Relaxed structures from a DFT study of Al on Zn's site next to N on O's site in ZnO (P63mc)

They can include metastable forms, forms that only their symmetry keeps from distorting, and reference structures, such as a clean host or a free molecule. Many lattices were held, and may come from another functional. Learned potentials proposed many of the starting structures, and made any amorphous part.

A supercell with the defect (1 N, 139 O and 140 Zn atoms, charge -1), relaxed in r2SCAN:
280
Lattice="1.6177 -2.802 -15.6345 -16.1771 0 0 -6.4708 11.2078 -10.423" pbc="T T T"
O -19.412 7.469 -24.079
O -16.177 7.47 -24.082
O -12.941 7.474 -24.084
O -9.705 7.473 -24.083
O -6.471 7.469 -24.08
Zn -17.792 6.539 -23.452
Zn -14.557 6.54 -23.456
Zn -11.324 6.539 -23.457
Zn -8.089 6.539 -23.453
Zn -4.852 6.539 -23.454
O -16.181 3.732 -21.486
O -12.942 3.734 -21.504
O -9.703 3.732 -21.487
O -6.47 3.736 -21.476
O -3.236 3.736 -21.476
O -17.795 6.535 -21.476
O -14.56 6.541 -21.485
O -11.326 6.542 -21.485
O -8.09 6.536 -21.476
O -4.854 6.537 -21.476
Zn -14.554 4.665 -20.857
Zn -11.33 4.666 -20.858
Zn -17.789 4.665 -20.842
Zn -8.094 4.666 -20.844
Zn -4.853 4.669 -20.845
Zn -19.413 7.469 -20.848
Zn -16.175 7.465 -20.842
Zn -12.945 7.464 -20.837
Zn -9.713 7.466 -20.842
Zn -6.474 7.469 -20.849
O -16.171 1.87 -18.868
O -12.941 1.859 -18.91
O -9.712 1.869 -18.868
O -6.472 1.867 -18.869
O -3.234 1.867 -18.869
O -17.792 4.668 -18.871
O -14.566 4.673 -18.908
O -11.318 4.673 -18.909
O -8.09 4.668 -18.871
O -4.852 4.67 -18.87
O -19.412 7.471 -18.872
O -16.173 7.469 -18.868
O -12.94 7.465 -18.864
O -9.708 7.47 -18.869
O -6.47 7.471 -18.872
Zn -14.539 0.948 -18.226
Zn -11.343 0.947 -18.225
Zn -8.098 0.941 -18.237
Zn -4.852 0.937 -18.242
Zn -1.607 0.941 -18.239
Zn -16.155 3.744 -18.228
Zn -12.943 3.735 -18.162
Zn -9.729 3.743 -18.231
Zn -6.475 3.738 -18.242
Zn -3.229 3.738 -18.244
Zn -17.79 6.537 -18.244
Zn -14.553 6.51 -18.221
Zn -11.325 6.51 -18.223
Zn -8.092 6.536 -18.244
Zn -4.853 6.539 -18.243
Zn -19.408 9.338 -18.245
Zn -16.173 9.333 -18.243
Zn -12.94 9.33 -18.239
Zn -9.705 9.333 -18.243
Zn -6.468 9.338 -18.245
O -12.941 -1.883 -16.263
O -9.702 -1.878 -16.265
O -6.472 -1.867 -16.264
O -3.235 -1.867 -16.263
O -0.004 -1.878 -16.264
O -14.566 0.898 -16.257
O -11.318 0.897 -16.257
O -8.094 0.936 -16.261
O -4.854 0.933 -16.264
O -1.614 0.936 -16.261
O -16.209 3.745 -16.259
N -12.943 3.733 -16.251
O -9.677 3.745 -16.261
O -6.464 3.736 -16.267
O -3.243 3.737 -16.268
O -17.809 6.544 -16.266
O -8.08 6.544 -16.265
O -4.856 6.54 -16.265
O -14.587 6.559 -16.253
O -11.299 6.559 -16.255
O -19.414 9.342 -16.266
O -16.183 9.348 -16.264
O -12.942 9.334 -16.26
O -9.7 9.348 -16.264
O -6.469 9.342 -16.266
Zn -14.557 -0.945 -15.629
Zn -11.324 -0.945 -15.629
Zn -8.095 -0.929 -15.638
Zn -4.854 -0.934 -15.634
Zn -1.614 -0.93 -15.637
Zn -16.153 1.882 -15.649
Zn -12.94 1.925 -15.649
Zn -9.732 1.881 -15.648
Zn -6.477 1.869 -15.643
Zn -3.232 1.871 -15.643
Zn -14.506 4.639 -15.646
Zn -11.379 4.64 -15.646
Zn -17.8 4.674 -15.635
Zn -8.085 4.673 -15.635
Zn -4.853 4.67 -15.639
Zn -12.943 7.441 -15.643
Zn -19.419 7.476 -15.635
Zn -16.189 7.476 -15.631
Zn -9.701 7.476 -15.63
Zn -6.473 7.476 -15.634
Zn -14.558 10.267 -15.639
Zn -11.326 10.267 -15.639
O -8.086 -0.936 -13.658
O -4.853 -0.935 -13.657
O -1.619 -0.937 -13.658
O -16.18 1.864 -13.66
O -9.702 1.864 -13.66
O -6.469 1.867 -13.662
O -3.237 1.867 -13.662
O -17.804 4.674 -13.654
O -8.077 4.673 -13.654
O -4.851 4.672 -13.659
O -19.415 7.474 -13.656
O -16.186 7.48 -13.651
O -12.941 7.477 -13.656
O -9.697 7.48 -13.65
O -6.468 7.474 -13.656
O -21.03 10.274 -13.66
O -17.797 10.275 -13.659
O -14.561 10.276 -13.658
O -11.323 10.275 -13.658
O -8.087 10.275 -13.658
O -14.562 -0.946 -13.65
O -11.32 -0.946 -13.65
O -12.941 1.838 -13.629
O -14.582 4.684 -13.627
O -11.299 4.683 -13.628
Zn -12.939 3.734 -13.085
Zn -12.941 -1.868 -13.029
Zn -9.703 -1.87 -13.028
Zn -6.471 -1.869 -13.028
Zn -3.235 -1.868 -13.029
Zn -0.002 -1.869 -13.029
Zn -14.561 0.933 -13.034
Zn -11.321 0.933 -13.033
Zn -8.09 0.936 -13.036
Zn -4.853 0.936 -13.033
Zn -1.616 0.936 -13.037
Zn -16.177 3.733 -13.037
Zn -9.701 3.734 -13.037
Zn -6.466 3.734 -13.035
Zn -3.233 3.734 -13.035
Zn -17.795 6.539 -13.027
Zn -14.561 6.542 -13.032
Zn -11.321 6.541 -13.033
Zn -8.088 6.539 -13.027
Zn -4.853 6.539 -13.028
Zn -19.413 9.342 -13.029
Zn -16.178 9.343 -13.028
Zn -12.942 9.339 -13.032
Zn -9.705 9.343 -13.028
Zn -6.47 9.343 -13.029
O -12.942 -1.871 -11.05
O -9.705 -1.873 -11.051
O -6.471 -1.872 -11.052
O -3.236 -1.871 -11.052
O -0.002 -1.871 -11.051
O -8.089 0.931 -11.054
O -4.856 0.933 -11.053
O -1.623 0.932 -11.055
O -12.941 3.735 -11.074
O -6.469 3.735 -11.053
O -3.238 3.735 -11.054
O -4.854 6.537 -11.051
O -19.413 9.337 -11.052
O -16.178 9.34 -11.051
O -12.943 9.343 -11.053
O -6.473 9.337 -11.051
O -14.567 0.928 -11.047
O -11.321 0.928 -11.046
O -16.184 3.732 -11.05
O -9.7 3.733 -11.049
O -17.798 6.538 -11.05
O -14.562 6.542 -11.048
O -11.323 6.542 -11.048
O -8.088 6.538 -11.049
O -9.708 9.339 -11.05
Zn -14.559 -0.936 -10.424
Zn -11.322 -0.938 -10.424
Zn -8.088 -0.938 -10.424
Zn -4.853 -0.938 -10.424
Zn -1.618 -0.936 -10.425
Zn -16.182 1.868 -10.426
Zn -12.945 1.874 -10.443
Zn -9.711 1.869 -10.425
Zn -6.476 1.869 -10.425
Zn -3.24 1.869 -10.425
Zn -17.794 4.669 -10.429
Zn -14.555 4.665 -10.443
Zn -11.328 4.665 -10.441
Zn -8.089 4.668 -10.427
Zn -4.852 4.669 -10.427
Zn -19.414 7.471 -10.425
Zn -16.178 7.471 -10.428
Zn -12.943 7.471 -10.431
Zn -9.709 7.47 -10.426
Zn -6.472 7.471 -10.425
Zn -21.033 10.269 -10.422
Zn -17.797 10.272 -10.423
Zn -14.562 10.275 -10.425
Zn -11.326 10.274 -10.425
Zn -8.092 10.271 -10.423
O -12.941 1.866 -8.456
O -17.798 4.669 -8.451
O -14.56 4.666 -8.461
O -11.322 4.668 -8.458
O -16.179 7.474 -8.451
O -12.938 7.474 -8.453
O -14.558 -0.935 -8.445
O -11.322 -0.934 -8.445
O -8.086 -0.934 -8.446
O -4.853 -0.934 -8.446
O -1.617 -0.934 -8.447
O -16.178 1.865 -8.447
O -9.705 1.868 -8.443
O -6.47 1.869 -8.446
O -3.236 1.869 -8.446
O -8.087 4.669 -8.447
O -4.853 4.669 -8.448
O -19.413 7.472 -8.448
O -9.702 7.473 -8.447
O -6.469 7.471 -8.447
Zn -14.557 0.937 -7.82
Zn -11.326 0.936 -7.818
Zn -8.089 0.933 -7.816
Zn -4.853 0.933 -7.816
Zn -1.617 0.935 -7.815
Zn -16.177 3.737 -7.825
Zn -12.941 3.736 -7.827
Zn -9.709 3.738 -7.818
Zn -6.471 3.737 -7.817
Zn -3.235 3.737 -7.816
Zn -17.792 6.535 -7.822
Zn -14.557 6.535 -7.836
Zn -11.322 6.533 -7.825
Zn -8.087 6.535 -7.818
Zn -4.85 6.535 -7.818
O -16.183 3.735 -5.854
O -12.938 3.735 -5.856
O -14.56 0.935 -5.843
O -11.327 0.937 -5.841
O -8.09 0.933 -5.839
O -4.854 0.933 -5.839
O -1.617 0.936 -5.84
O -9.708 3.737 -5.84
O -6.472 3.736 -5.84
O -3.236 3.737 -5.84
Zn -14.558 -0.931 -5.216
Zn -11.325 -0.932 -5.214
Zn -1.615 -0.932 -5.214
Zn -16.176 1.876 -5.211
Zn -12.946 1.876 -5.211
Zn -9.709 1.868 -5.213
Zn -6.472 1.866 -5.213
Zn -3.236 1.868 -5.212
Zn -17.791 4.674 -5.206
Zn -14.56 4.672 -5.225
Zn -11.331 4.673 -5.206
Zn -8.093 4.67 -5.211
Zn -4.854 4.67 -5.21
O -16.175 1.869 -3.236
O -12.94 1.869 -3.237
O -9.704 1.87 -3.235
O -6.469 1.868 -3.235
O -3.234 1.87 -3.235
Zn -14.556 0.937 -2.606
Zn -11.325 0.937 -2.607
Zn -8.087 0.933 -2.607
Zn -4.849 0.933 -2.607
Zn -1.611 0.937 -2.606
